Relaxed structures: Fm-3m LaS(100) on Pnma Ni3B(011)

7 cells of LaS(100) on 3 of Ni3B(011), with [01-3] along [11-1]; the film is strained by +4.0% and −3.5% in the plane and +0.0% along its normal. The learned potential PET-MAD placed the film on the substrate, for up to three pairs of terminations. DFT then relaxed up to 6 Å on each side of the interface, with the rest of the substrate held and the rest of the film rigid, and the same atoms of each slab alone.

The interface (48 B, 28 La, 144 Ni and 28 S atoms), relaxed in r2SCAN+rVV10:
248
Lattice="5.1392 7.842 0 -10.2784 7.842 0 0 0 38.4" pbc="T T F"
Ni 0.06 1.818 7.107
Ni -2.63 5.739 7.109
Ni 2.51 5.739 7.109
Ni -5.079 9.66 7.107
Ni 0.06 9.66 7.107
Ni -2.63 13.581 7.109
Ni -1.775 3.43 7.262
Ni -5.934 7.35 7.262
Ni -0.795 7.35 7.262
Ni 4.344 7.35 7.262
Ni -6.914 11.272 7.262
Ni -1.775 11.272 7.262
B -4.505 6.026 7.556
B 0.634 6.026 7.556
B -8.345 9.948 7.557
B -3.206 9.948 7.557
B 1.933 9.948 7.557
B -4.505 13.868 7.556
Ni -4.147 3.935 7.803
Ni 0.992 3.935 7.803
Ni -8.702 7.856 7.802
Ni -3.563 7.856 7.802
Ni 1.576 7.856 7.802
Ni -4.147 11.777 7.803
Ni -1.718 1.348 8.588
Ni -5.991 5.27 8.591
Ni -0.852 5.27 8.591
Ni -6.857 9.19 8.588
Ni -1.718 9.19 8.588
Ni -5.991 13.112 8.591
B -0.587 3.098 8.823
B -7.123 7.019 8.823
B -1.984 7.02 8.823
B 3.156 7.019 8.823
B -5.727 10.94 8.823
B -0.587 10.94 8.823
Ni 0.94 1.857 9.303
Ni -3.51 5.777 9.303
Ni 1.629 5.777 9.303
Ni -4.199 9.699 9.303
Ni 0.94 9.699 9.303
Ni -3.51 13.62 9.303
Ni -2.408 3.563 9.633
Ni -5.303 7.485 9.632
Ni -0.163 7.485 9.632
Ni -7.547 11.405 9.633
Ni -2.408 11.405 9.633
Ni -5.303 15.327 9.632
Ni -4.99 4.085 10.466
Ni 0.149 4.085 10.466
Ni -7.859 8.007 10.465
Ni -2.72 8.007 10.465
Ni 2.42 8.007 10.465
Ni -4.99 11.928 10.466
Ni -0.948 1.901 10.814
Ni -6.763 5.822 10.814
Ni -1.623 5.822 10.814
Ni 3.516 5.822 10.814
Ni -6.087 9.743 10.814
Ni -0.947 9.743 10.814
B -3.174 4.581 11.162
B 1.965 4.581 11.162
B -9.675 8.501 11.161
B -4.536 8.501 11.161
B 0.603 8.501 11.161
B -3.174 12.423 11.162
Ni -4.216 6.277 11.515
Ni 0.923 6.277 11.515
Ni -8.633 10.198 11.515
Ni -3.494 10.198 11.515
Ni 1.645 10.198 11.515
Ni -4.216 14.119 11.515
Ni -1.643 3.772 12.175
Ni -6.066 7.693 12.175
Ni -0.927 7.693 12.175
Ni 4.213 7.693 12.175
Ni -6.782 11.614 12.175
Ni -1.643 11.614 12.175
B -1.965 1.555 12.52
B -5.744 5.476 12.52
B -0.605 5.476 12.52
B -7.104 9.397 12.52
B -1.965 9.397 12.52
B -5.744 13.318 12.52
Ni -4.213 4.227 12.863
Ni 0.927 4.227 12.863
Ni -8.635 8.148 12.863
Ni -3.496 8.148 12.863
Ni 1.643 8.148 12.863
Ni -4.213 12.069 12.863
Ni -0.138 2.014 13.213
Ni -7.57 5.935 13.213
Ni -2.431 5.935 13.213
Ni 2.708 5.935 13.213
Ni -5.278 9.856 13.213
Ni -0.138 9.856 13.213
Ni -2.708 2.584 14.075
Ni -5.001 6.505 14.075
Ni 0.138 6.506 14.075
Ni -7.847 10.427 14.075
Ni -2.708 10.427 14.075
Ni -5.001 14.348 14.075
Ni -0.927 4.292 14.425
Ni -6.782 8.213 14.425
Ni -1.643 8.213 14.425
Ni 3.496 8.213 14.425
Ni -6.066 12.134 14.425
Ni -0.927 12.134 14.425
B 0.605 3.043 14.768
B -8.313 6.964 14.768
B -3.174 6.964 14.768
B 1.965 6.964 14.768
B -4.535 10.885 14.768
B 0.605 10.885 14.768
Ni -3.496 4.748 15.113
Ni 1.643 4.748 15.113
Ni -9.352 8.669 15.113
Ni -4.213 8.669 15.113
Ni 0.927 8.669 15.113
Ni -3.496 12.59 15.113
Ni -0.945 2.268 15.772
Ni -6.774 6.157 15.793
Ni -1.654 6.168 15.816
Ni 3.485 6.151 15.778
Ni -6.061 10.085 15.765
Ni -0.93 10.1 15.799
B -5.725 7.846 16.128
B 4.539 7.818 16.087
B -0.607 7.866 16.136
B -7.102 11.791 16.127
B -1.952 11.802 16.146
B -1.975 3.981 16.164
Ni 1.617 2.698 16.448
Ni -4.178 14.435 16.44
Ni -3.519 2.708 16.48
Ni -4.17 6.616 16.484
Ni 0.94 6.622 16.464
Ni -3.498 10.536 16.465
Ni -0.139 4.43 16.826
Ni -7.559 8.325 16.783
Ni 2.716 8.331 16.825
Ni -5.255 12.232 16.821
Ni -5.259 4.416 16.881
Ni -2.429 8.335 16.855
Ni 0.123 1.047 17.582
Ni 2.428 4.983 17.691
Ni -5.005 8.91 17.675
Ni 0.147 8.915 17.66
Ni -2.676 12.817 17.713
Ni -2.716 4.989 17.775
Ni -1.687 2.728 18.026
Ni 4.302 6.643 17.984
Ni -5.996 6.663 18.037
Ni -6.845 10.594 17.963
Ni -0.863 6.656 18.06
Ni -1.703 10.592 18.063
B -8.322 9.33 18.339
B -4.513 13.215 18.424
B -4.522 5.376 18.55
B 0.606 5.37 18.49
B -3.179 9.297 18.483
B 1.992 9.286 18.456
Ni 0.882 3.224 18.678
Ni -8.614 7.133 18.651
Ni 1.657 7.11 18.725
Ni -4.163 3.228 18.814
Ni -3.488 7.14 18.785
Ni -4.175 11.074 18.752
Ni 3.574 8.408 19.418
Ni -6.831 8.538 19.447
Ni -1.599 8.483 19.448
Ni -6.075 12.389 19.408
Ni -0.979 4.536 19.46
Ni -0.935 12.416 19.536
B -0.597 2.447 19.641
B 3.221 6.303 19.552
B -7.124 6.358 19.617
B -5.805 10.303 19.555
B -0.607 10.274 19.638
B -1.957 6.322 19.686
Ni -9.5 8.944 19.911
Ni 0.784 8.895 20.004
Ni 1.771 5.033 20.12
Ni -4.396 9.024 20.052
Ni -3.384 12.905 20.096
Ni -3.423 5.08 20.303
Ni -7.638 10.659 20.299
Ni -5.2 14.475 20.345
Ni -2.39 2.585 20.412
Ni -0.119 6.693 20.404
Ni -5.328 6.848 20.36
Ni -2.43 10.592 20.449
La -2.836 7.732 22.094
La -5.167 11.117 22.101
La -0.722 4.404 22.188
La 2.865 6.81 22.194
La -8.748 8.818 22.242
S 2.189 3.881 22.272
La -6.659 5.43 22.321
La 0.547 10.143 22.277
S -5.743 8.176 22.354
S -4.46 13.915 22.399
S -1.677 1.763 22.52
S -3.648 5.005 22.542
S 0.001 7.228 22.542
S -2.333 10.527 22.63
S 2.912 6.663 25.25
S -2.95 7.769 25.25
S -5.182 11.136 25.224
La 2.19 3.86 25.298
S -0.741 4.421 25.263
S -6.635 5.534 25.304
La -5.876 8.33 25.312
S -8.83 8.902 25.258
S 0.692 10.024 25.302
La -4.446 13.94 25.324
La -1.503 1.63 25.363
La -3.68 4.98 25.374
La -0.018 7.218 25.376
La -2.263 10.574 25.406
S -1.495 1.618 28.246
S 2.176 3.858 28.246
S -3.697 4.979 28.246
S -0.026 7.219 28.246
S -5.9 8.34 28.246
S -2.229 10.58 28.246
S -4.431 13.941 28.246
La -0.756 4.417 28.253
La -6.629 5.537 28.253
La 2.915 6.658 28.253
La -2.958 7.778 28.253
La -8.832 8.898 28.253
La 0.712 10.019 28.253
La -5.161 11.139 28.253
La -1.494 1.615 31.048
La 2.176 3.855 31.048
La -3.697 4.976 31.048
La -0.026 7.216 31.048
La -5.9 8.337 31.048
La -2.229 10.577 31.048
La -4.431 13.938 31.048
S -0.762 4.416 31.299
S -6.635 5.536 31.299
S 2.909 6.657 31.299
S -2.964 7.777 31.299
S -8.838 8.897 31.299
S 0.707 10.018 31.299
S -5.167 11.138 31.299

The strained slab of Fm-3m LaS(100) alone (28 La and 28 S atoms), relaxed in r2SCAN+rVV10:
56
Lattice="5.1392 7.842 0 -10.2784 7.842 0 0 0 22.4" pbc="T T F"
S -1.494 1.631 6.693
S 2.177 3.871 6.694
S -3.697 4.992 6.693
S -0.025 7.232 6.693
S -5.899 8.352 6.694
S -2.228 10.593 6.694
S -4.43 13.954 6.693
La -0.761 4.431 6.938
La -6.633 5.551 6.938
La 2.912 6.672 6.939
La -2.962 7.792 6.938
La -8.836 8.912 6.938
La 0.709 10.033 6.938
La -5.165 11.153 6.939
La -1.494 1.631 9.706
La 2.177 3.872 9.706
La -3.696 4.992 9.706
La -0.026 7.233 9.706
La -5.898 8.353 9.706
La -2.228 10.593 9.706
La -4.431 13.954 9.706
S -0.758 4.431 9.753
S -6.632 5.552 9.752
S 2.912 6.672 9.753
S -2.961 7.792 9.753
S -8.834 8.913 9.752
S 0.709 10.033 9.753
S -5.163 11.153 9.753
S -1.495 1.631 12.652
S 2.176 3.871 12.652
La -0.756 4.43 12.659
S -3.697 4.992 12.652
La -6.63 5.55 12.659
La 2.915 6.671 12.659
S -0.026 7.232 12.652
La -2.959 7.791 12.659
S -5.9 8.353 12.652
La -8.832 8.911 12.659
La 0.712 10.032 12.659
S -2.229 10.593 12.652
La -5.161 11.152 12.659
S -4.431 13.954 12.652
La -1.495 1.628 15.453
La 2.176 3.868 15.453
La -3.697 4.989 15.453
La -0.026 7.229 15.453
La -5.9 8.35 15.453
La -2.229 10.59 15.453
La -4.431 13.951 15.453
S -0.762 4.429 15.705
S -6.635 5.549 15.705
S 2.909 6.67 15.705
S -2.964 7.79 15.705
S -8.838 8.91 15.705
S 0.706 10.031 15.705
S -5.167 11.151 15.705

The interface (48 B, 28 La, 144 Ni and 28 S atoms), relaxed in r2SCAN+rVV10:
248
Lattice="5.1392 7.842 0 -10.2784 7.842 0 0 0 40.32" pbc="T T F"
Ni -5.475 5.202 7.387
Ni -0.336 5.202 7.387
Ni -5.475 13.044 7.387
Ni -2.645 5.689 8.188
Ni 2.494 5.689 8.188
Ni -2.645 13.531 8.188
Ni -1.695 3.45 8.399
Ni -6.023 7.34 8.407
Ni -0.883 7.34 8.407
Ni 4.256 7.34 8.407
Ni -6.834 11.292 8.399
Ni -1.695 11.292 8.399
B -4.481 6.144 8.72
B 0.658 6.144 8.72
B -4.481 13.986 8.72
Ni -4.17 3.806 8.896
Ni 0.969 3.806 8.896
B -8.219 10 8.894
B -3.079 10 8.894
B 2.06 10 8.894
Ni -4.17 11.648 8.896
Ni -8.61 7.901 9.022
Ni -3.471 7.901 9.022
Ni 1.668 7.901 9.022
Ni -1.535 1.358 9.711
Ni -6.674 9.2 9.711
Ni -1.535 9.2 9.711
Ni -5.987 5.262 9.76
Ni -0.847 5.262 9.76
Ni -5.986 13.104 9.76
B -0.594 3.146 10.043
B -7.113 7.004 10.021
B -1.974 7.003 10.021
B 3.165 7.004 10.021
B -5.733 10.988 10.043
B -0.594 10.988 10.043
Ni 0.863 1.846 10.38
Ni -3.506 5.74 10.425
Ni 1.634 5.74 10.425
Ni -4.276 9.688 10.38
Ni 0.863 9.688 10.38
Ni -3.506 13.582 10.425
Ni -2.445 3.507 10.743
Ni -7.584 11.349 10.743
Ni -2.445 11.349 10.743
Ni -5.268 7.461 10.76
Ni -0.129 7.461 10.76
Ni -5.268 15.303 10.76
Ni -4.995 4.104 11.641
Ni 0.145 4.104 11.641
Ni -7.847 8.041 11.598
Ni -2.707 8.041 11.598
Ni 2.432 8.041 11.598
Ni -4.995 11.946 11.641
Ni -0.931 1.908 11.981
Ni -6.777 5.827 11.956
Ni -1.637 5.827 11.956
Ni 3.502 5.827 11.956
Ni -6.07 9.75 11.981
Ni -0.931 9.75 11.981
B -3.168 4.565 12.292
B 1.971 4.565 12.292
B -9.67 8.489 12.299
B -4.531 8.489 12.299
B 0.608 8.489 12.299
B -3.168 12.407 12.292
Ni -8.642 10.194 12.649
Ni -3.503 10.194 12.649
Ni 1.636 10.194 12.649
Ni -4.206 6.278 12.655
Ni 0.933 6.278 12.655
Ni -4.206 14.12 12.655
Ni -1.643 3.772 13.319
Ni -6.066 7.693 13.319
Ni -0.927 7.693 13.319
Ni 4.213 7.693 13.319
Ni -6.782 11.614 13.319
Ni -1.643 11.614 13.319
B -1.965 1.555 13.664
B -5.744 5.476 13.664
B -0.605 5.476 13.664
B -7.104 9.397 13.664
B -1.965 9.397 13.664
B -5.744 13.318 13.664
Ni -4.213 4.227 14.007
Ni 0.927 4.227 14.007
Ni -8.635 8.148 14.007
Ni -3.496 8.148 14.007
Ni 1.643 8.148 14.007
Ni -4.213 12.069 14.007
Ni -0.138 2.014 14.357
Ni -7.57 5.935 14.357
Ni -2.431 5.935 14.357
Ni 2.708 5.935 14.357
Ni -5.278 9.856 14.357
Ni -0.138 9.856 14.357
Ni -2.708 2.584 15.22
Ni -5.001 6.505 15.22
Ni 0.138 6.506 15.22
Ni -7.847 10.427 15.22
Ni -2.708 10.427 15.22
Ni -5.001 14.348 15.22
Ni -0.927 4.292 15.569
Ni -6.782 8.213 15.569
Ni -1.643 8.213 15.569
Ni 3.496 8.213 15.569
Ni -6.066 12.134 15.569
Ni -0.927 12.134 15.569
B 0.605 3.043 15.912
B -8.313 6.964 15.912
B -3.174 6.964 15.912
B 1.965 6.964 15.912
B -4.535 10.885 15.912
B 0.605 10.885 15.912
Ni -3.496 4.748 16.258
Ni 1.643 4.748 16.258
Ni -9.352 8.669 16.258
Ni -4.213 8.669 16.258
Ni 0.927 8.669 16.258
Ni -3.496 12.59 16.258
Ni -0.924 2.231 16.929
Ni -6.778 6.169 16.919
Ni -1.631 6.183 16.937
Ni 3.489 6.187 16.94
Ni -6.063 10.075 16.906
Ni -0.908 10.076 16.934
B -1.987 3.908 17.256
B -5.744 7.862 17.262
B -0.587 7.896 17.309
B 4.507 7.892 17.282
B -7.118 11.781 17.268
B -1.959 11.777 17.261
Ni 1.619 2.691 17.614
Ni -4.198 6.611 17.596
Ni 0.938 6.628 17.637
Ni -3.485 10.533 17.605
Ni 1.594 10.532 17.639
Ni -4.235 14.465 17.591
Ni -5.285 12.255 17.917
Ni -5.283 4.419 17.972
Ni -0.168 4.415 17.951
Ni -7.584 8.311 17.965
Ni -2.423 8.321 17.967
Ni 2.678 8.337 18.04
Ni -2.705 4.972 18.789
Ni 2.448 5.014 18.82
Ni -4.995 8.904 18.801
Ni -2.724 12.848 18.768
Ni 0.09 1.043 18.854
Ni 0.126 8.901 18.939
Ni -6.787 10.611 19.108
Ni -1.623 10.59 19.146
Ni -1.691 2.725 19.152
Ni 4.262 6.643 19.216
Ni -5.993 6.698 19.17
Ni -0.885 6.684 19.223
B 0.597 5.389 19.516
B -3.138 9.344 19.52
B -8.335 9.351 19.508
B -4.566 13.201 19.513
B -4.528 5.391 19.553
B 1.931 9.309 19.731
Ni 0.813 3.206 19.807
Ni -4.294 11.081 19.798
Ni -8.754 7.134 19.865
Ni -3.525 7.125 19.851
Ni 0.867 11.064 19.908
Ni 1.494 7.173 20.016
Ni -6.175 4.726 20.511
Ni -6.787 8.465 20.518
Ni -0.974 4.698 20.618
Ni 3.485 8.377 20.613
B 3.091 6.317 20.726
B -7.208 6.391 20.688
Ni -1.642 8.443 20.669
Ni -6.061 12.504 20.716
B -0.615 2.234 20.792
B -2.008 6.388 20.799
B -5.798 10.208 20.778
B -0.625 10.179 20.87
Ni 1.753 4.952 21.14
Ni -4.233 8.99 21.136
Ni -3.357 5.028 21.169
Ni -9.347 8.942 21.239
Ni -3.423 12.873 21.158
Ni -7.654 10.622 21.327
Ni -2.385 2.819 21.446
Ni -2.474 10.693 21.367
Ni 0.911 9.14 21.571
Ni 0.202 3.313 22.207
Ni -4.752 11.005 22.236
Ni -0.009 11.497 22.264
La -5.09 6.988 22.588
La 0.338 6.353 22.818
La 4.137 8.594 23.436
La -1.764 9.588 23.665
La -3.785 13.106 23.73
La -7.471 10.821 23.837
La -2.93 4.006 23.922
S 1.192 8.991 23.935
S -8.351 8.025 24.113
S -5.919 4.55 24.155
S 3.544 5.838 24.19
S -2.407 6.823 24.18
S -4.624 10.191 24.233
S -0.064 3.573 24.308
S -0.927 0.716 26.888
S -3.112 4.036 26.943
La 1.271 9.065 26.925
S -1.643 9.653 26.886
S -7.503 10.791 26.935
S -3.833 13.028 26.895
La -0.164 3.511 27.047
La -6.034 4.624 26.991
La 3.49 5.771 26.989
S 0.552 6.307 26.976
La -2.388 6.858 27.009
S -5.327 7.416 26.978
La -8.259 7.989 26.967
La -4.574 10.208 27.018
La -0.913 0.699 29.921
S -0.184 3.501 29.914
La -3.116 4.06 29.921
S -6.057 4.621 29.914
S 3.487 5.742 29.914
La 0.555 6.3 29.921
S -2.386 6.862 29.914
La -5.319 7.421 29.921
S -8.26 7.982 29.914
S 1.284 9.103 29.914
La -1.648 9.661 29.921
S -4.589 10.223 29.914
La -7.521 10.781 29.921
La -3.85 13.022 29.921
La -0.184 3.498 32.716
La 3.487 5.739 32.716
La -2.386 6.859 32.716
La -8.26 7.979 32.716
La 1.285 9.1 32.716
La -4.589 10.22 32.716
La -0.918 12.46 32.716
S -3.122 4.059 32.968
S 0.549 6.299 32.968
S -5.324 7.42 32.968
S 4.22 8.54 32.968
S -1.653 9.66 32.968
S -7.527 10.78 32.968
S -3.856 13.021 32.968

The interface (48 B, 28 La, 144 Ni and 28 S atoms), relaxed in r2SCAN+rVV10:
248
Lattice="5.1392 7.842 0 -10.2784 7.842 0 0 0 38.4" pbc="T T F"
Ni -5.522 5.153 6.811
Ni -0.383 5.153 6.811
Ni -7.328 9.074 6.811
Ni -2.189 9.074 6.811
Ni 2.95 9.074 6.811
Ni -5.522 12.995 6.811
Ni 0.046 1.795 7.608
Ni -2.616 5.716 7.61
Ni 2.524 5.716 7.61
Ni -5.093 9.637 7.608
Ni 0.046 9.637 7.608
Ni -2.616 13.558 7.61
Ni -1.727 3.44 7.819
Ni -5.982 7.361 7.819
Ni -0.843 7.361 7.819
Ni 4.296 7.361 7.819
Ni -6.866 11.282 7.819
Ni -1.727 11.282 7.819
B -4.482 6.058 8.125
B 0.657 6.058 8.125
B -8.368 9.979 8.127
B -3.228 9.979 8.127
B 1.911 9.98 8.127
B -4.482 13.9 8.125
Ni -4.153 3.907 8.395
Ni 0.986 3.907 8.395
Ni -8.697 7.828 8.396
Ni -3.558 7.829 8.396
Ni 1.581 7.829 8.396
Ni -4.153 11.749 8.395
Ni -1.69 1.364 9.201
Ni -6.019 5.285 9.202
Ni -0.879 5.285 9.202
Ni -6.829 9.206 9.201
Ni -1.69 9.206 9.201
Ni -6.019 13.127 9.202
B -0.59 3.099 9.444
B -7.12 7.02 9.445
B -1.981 7.02 9.445
B 3.158 7.02 9.445
B -5.729 10.941 9.444
B -0.59 10.941 9.444
Ni 0.938 1.856 9.872
Ni -3.508 5.777 9.871
Ni 1.631 5.777 9.871
Ni -4.201 9.698 9.872
Ni 0.938 9.698 9.872
Ni -3.508 13.618 9.871
Ni -2.416 3.563 10.22
Ni -5.294 7.485 10.22
Ni -0.155 7.485 10.22
Ni -7.555 11.406 10.22
Ni -2.416 11.406 10.22
Ni -5.294 15.327 10.22
Ni -4.988 4.096 11.058
Ni 0.152 4.096 11.058
Ni -7.861 8.017 11.058
Ni -2.722 8.017 11.058
Ni 2.417 8.017 11.058
Ni -4.988 11.938 11.058
Ni -0.94 1.902 11.409
Ni -6.77 5.823 11.408
Ni -1.631 5.823 11.408
Ni 3.509 5.823 11.408
Ni -6.079 9.744 11.409
Ni -0.94 9.744 11.409
B -3.173 4.582 11.757
B 1.966 4.582 11.757
B -9.676 8.503 11.755
B -4.537 8.503 11.755
B 0.602 8.503 11.755
B -3.173 12.424 11.757
Ni -4.213 6.28 12.098
Ni 0.927 6.28 12.098
Ni -8.635 10.201 12.098
Ni -3.496 10.201 12.098
Ni 1.643 10.201 12.098
Ni -4.213 14.122 12.098
Ni -1.643 3.772 12.769
Ni -6.066 7.693 12.769
Ni -0.927 7.693 12.769
Ni 4.213 7.693 12.769
Ni -6.782 11.614 12.769
Ni -1.643 11.614 12.769
B -1.965 1.555 13.114
B -5.744 5.476 13.114
B -0.605 5.476 13.114
B -7.104 9.397 13.114
B -1.965 9.397 13.114
B -5.744 13.318 13.114
Ni -4.213 4.227 13.457
Ni 0.927 4.227 13.457
Ni -8.635 8.148 13.457
Ni -3.496 8.148 13.457
Ni 1.643 8.148 13.457
Ni -4.213 12.069 13.457
Ni -0.138 2.014 13.807
Ni -7.57 5.935 13.807
Ni -2.431 5.935 13.807
Ni 2.708 5.935 13.807
Ni -5.278 9.856 13.807
Ni -0.138 9.856 13.807
Ni -2.708 2.584 14.669
Ni -5.001 6.505 14.669
Ni 0.138 6.506 14.669
Ni -7.847 10.427 14.669
Ni -2.708 10.427 14.669
Ni -5.001 14.348 14.669
Ni -0.927 4.292 15.019
Ni -6.782 8.213 15.019
Ni -1.643 8.213 15.019
Ni 3.496 8.213 15.019
Ni -6.066 12.134 15.019
Ni -0.927 12.134 15.019
B 0.605 3.043 15.362
B -8.313 6.964 15.362
B -3.174 6.964 15.362
B 1.965 6.964 15.362
B -4.535 10.885 15.362
B 0.605 10.885 15.362
Ni -3.499 4.744 15.704
Ni 1.657 4.731 15.705
Ni -9.365 8.669 15.713
Ni -4.222 8.684 15.71
Ni 0.9 8.663 15.69
Ni -3.484 12.583 15.71
Ni -0.949 2.253 16.378
Ni -6.773 6.189 16.389
Ni -1.643 6.159 16.388
Ni 3.505 6.162 16.384
Ni -6.079 10.095 16.4
Ni -0.938 10.102 16.399
B -1.992 3.944 16.734
B -0.607 7.845 16.717
B 4.534 7.875 16.741
B -7.093 11.785 16.735
B -5.748 7.913 16.762
B -1.957 11.828 16.753
Ni -4.195 6.626 17.018
Ni 0.938 6.586 17.01
Ni 1.56 10.525 17.046
Ni -4.176 14.446 17.047
Ni 1.617 2.695 17.068
Ni -3.459 10.54 17.074
Ni -5.274 4.43 17.432
Ni -0.147 4.403 17.428
Ni -2.437 8.314 17.41
Ni 2.672 8.321 17.402
Ni -7.587 8.368 17.433
Ni -5.244 12.21 17.444
Ni 0.046 1.154 18.315
Ni -2.751 5.024 18.29
Ni 2.462 4.973 18.294
Ni 0.099 8.882 18.289
Ni -5.022 9.036 18.325
Ni -2.625 12.914 18.353
Ni -1.867 2.751 18.603
Ni -5.915 6.708 18.611
Ni 4.351 6.697 18.61
Ni -0.764 6.599 18.659
Ni -6.95 10.628 18.742
Ni -1.667 10.581 18.691
B 1.867 9.248 19.015
B -3.205 9.317 18.995
B -4.435 13.272 18.962
B 0.656 5.25 19.136
B -4.54 5.34 19.083
B -8.405 9.316 19.103
Ni 1.608 7.02 19.24
Ni -3.621 7.175 19.297
Ni -8.764 7.327 19.316
Ni 0.894 3.239 19.354
Ni 0.909 11.057 19.379
Ni -3.917 11.16 19.458
B 3.129 6.157 19.908
Ni -1.708 8.432 19.929
Ni 3.392 8.472 19.943
Ni -1.046 4.53 19.952
B -2.048 6.326 20.001
B -7.16 6.424 19.987
Ni -6.753 8.49 19.951
B -5.588 10.297 20.012
Ni -5.81 12.443 20.046
Ni -0.957 12.465 20.043
B -0.752 2.487 20.079
B -0.503 10.005 20.102
Ni 0.506 1.226 20.747
Ni 2.202 4.653 20.712
Ni -3.393 5.126 20.735
Ni 0.733 8.597 20.682
Ni -4.36 8.967 20.727
Ni -3.485 13.281 20.787
La -3.185 2.566 22.183
La 4.022 6.96 22.332
La -7.603 9.266 22.345
La 0.139 4.782 22.364
La -5.676 5.918 22.392
La -1.863 8.151 22.53
La -4.11 11.393 22.54
S 1.011 7.627 22.76
S -7.189 12.069 22.761
S -0.23 1.87 22.859
S -2.797 5.352 22.889
S -4.722 8.609 22.881
S -3.411 14.213 22.865
S -1.179 10.944 22.956
S 0.276 4.786 25.542
S 3.959 7.015 25.545
S 1.793 10.372 25.54
S -5.588 5.904 25.579
S -1.896 8.133 25.605
S -7.754 9.25 25.554
S -4.125 11.498 25.598
La -0.41 1.965 25.681
La -2.659 5.323 25.699
La 1.04 7.591 25.651
La -4.833 8.695 25.709
La -1.153 10.946 25.718
La -7.078 12.064 25.656
La -3.383 14.297 25.687
S -0.442 1.973 28.577
La 0.296 4.772 28.585
S -2.645 5.334 28.577
La -5.577 5.893 28.585
La 3.967 7.013 28.585
S 1.026 7.574 28.577
La -1.906 8.133 28.585
S -4.847 8.695 28.577
La -7.78 9.253 28.585
La 1.765 10.374 28.585
S -1.177 10.935 28.577
La -4.109 11.494 28.585
S -7.05 12.056 28.577
S -3.379 14.296 28.577
La -0.442 1.97 31.379
La -2.645 5.331 31.379
La 1.026 7.571 31.379
La -4.847 8.692 31.379
La -1.176 10.932 31.379
La -7.05 12.053 31.379
La -3.379 14.293 31.379
S 0.291 4.771 31.631
S -5.583 5.891 31.631
S 3.961 7.012 31.631
S -1.912 8.132 31.631
S -7.785 9.252 31.631
S 1.759 10.373 31.631
S -4.114 11.493 31.631
